Relaxed structures: F-43m GaSb(110) on Pnma SrGd2O4(001)

4 cells of GaSb(110) on 3 of SrGd2O4(001), with [1-11] along [010]; the film is strained by +0.8% and −2.2% in the plane and +0.4% along its normal. The learned potential PET-MAD placed the film on the substrate, for up to three pairs of terminations. DFT then relaxed up to 6 Å on each side of the interface, with the rest of the substrate held and the rest of the film rigid, and the same atoms of each slab alone.

The strained slab of F-43m GaSb(110) alone (44 Ga and 44 Sb atoms), relaxed in r2SCAN+rVV10:
88
Lattice="-10.3514 0 0 -3.4505 -10.0542 0 0 0 35.84" pbc="T T F"
Sb -13.495 -9.5 6.806
Sb -10.045 -6.986 6.807
Sb -6.595 -4.472 6.807
Sb -3.144 -1.96 6.806
Ga -5.625 -9.704 7.584
Ga -12.527 -7.19 7.583
Ga -9.076 -4.676 7.583
Ga -5.625 -2.163 7.584
Ga -9.373 -8.055 9.161
Ga -5.923 -5.541 9.161
Ga -2.472 -3.028 9.161
Ga -9.373 -0.514 9.161
Sb -6.745 -8.063 9.282
Sb -3.295 -5.549 9.282
Sb -10.196 -3.036 9.282
Sb -6.745 -0.522 9.282
Ga -5.896 -9.35 11.438
Sb -3.275 -9.352 11.393
Sb -10.176 -6.839 11.393
Ga -2.445 -6.837 11.438
Ga -9.346 -4.323 11.438
Sb -6.726 -4.325 11.393
Ga -5.896 -1.81 11.438
Sb -3.275 -1.812 11.393
Ga -9.355 -8.082 13.584
Sb -6.736 -8.079 13.584
Ga -5.905 -5.569 13.584
Sb -3.286 -5.565 13.584
Sb -10.187 -3.052 13.584
Ga -2.455 -3.055 13.584
Ga -9.355 -0.542 13.584
Sb -6.736 -0.538 13.584
Ga -5.905 -9.339 15.752
Sb -3.286 -9.335 15.752
Sb -10.187 -6.822 15.752
Ga -2.455 -6.825 15.752
Ga -9.355 -4.312 15.752
Sb -6.736 -4.308 15.752
Ga -5.905 -1.798 15.752
Sb -3.286 -1.795 15.752
Ga -9.355 -8.082 17.921
Sb -6.736 -8.079 17.921
Ga -5.905 -5.569 17.921
Sb -3.286 -5.565 17.921
Sb -10.187 -3.052 17.921
Ga -2.455 -3.055 17.921
Ga -9.355 -0.542 17.921
Sb -6.736 -0.538 17.921
Ga -5.905 -9.339 20.09
Sb -3.286 -9.335 20.09
Sb -10.187 -6.822 20.09
Ga -2.455 -6.825 20.09
Ga -9.355 -4.312 20.09
Sb -6.736 -4.308 20.09
Ga -5.905 -1.798 20.09
Sb -3.286 -1.795 20.09
Ga -9.355 -8.082 22.258
Sb -6.736 -8.079 22.259
Ga -5.905 -5.569 22.258
Sb -3.286 -5.565 22.259
Sb -10.187 -3.052 22.259
Ga -2.455 -3.055 22.258
Ga -9.355 -0.542 22.258
Sb -6.736 -0.538 22.259
Ga -5.899 -9.355 24.408
Sb -3.275 -9.358 24.447
Sb -10.176 -6.844 24.447
Ga -2.448 -6.842 24.408
Ga -9.349 -4.328 24.408
Sb -6.726 -4.331 24.447
Ga -5.899 -1.815 24.408
Sb -3.275 -1.817 24.447
Sb -6.745 -8.072 26.557
Sb -3.295 -5.559 26.557
Sb -10.196 -3.045 26.557
Sb -6.745 -0.531 26.557
Ga -9.376 -8.064 26.691
Ga -5.926 -5.551 26.691
Ga -2.475 -3.037 26.691
Ga -9.376 -0.523 26.691
Ga -5.619 -9.714 28.244
Ga -12.52 -7.201 28.244
Ga -9.07 -4.687 28.244
Ga -5.619 -2.174 28.244
Sb -13.495 -9.5 29.04
Sb -10.045 -6.987 29.04
Sb -6.595 -4.473 29.04
Sb -3.144 -1.96 29.04
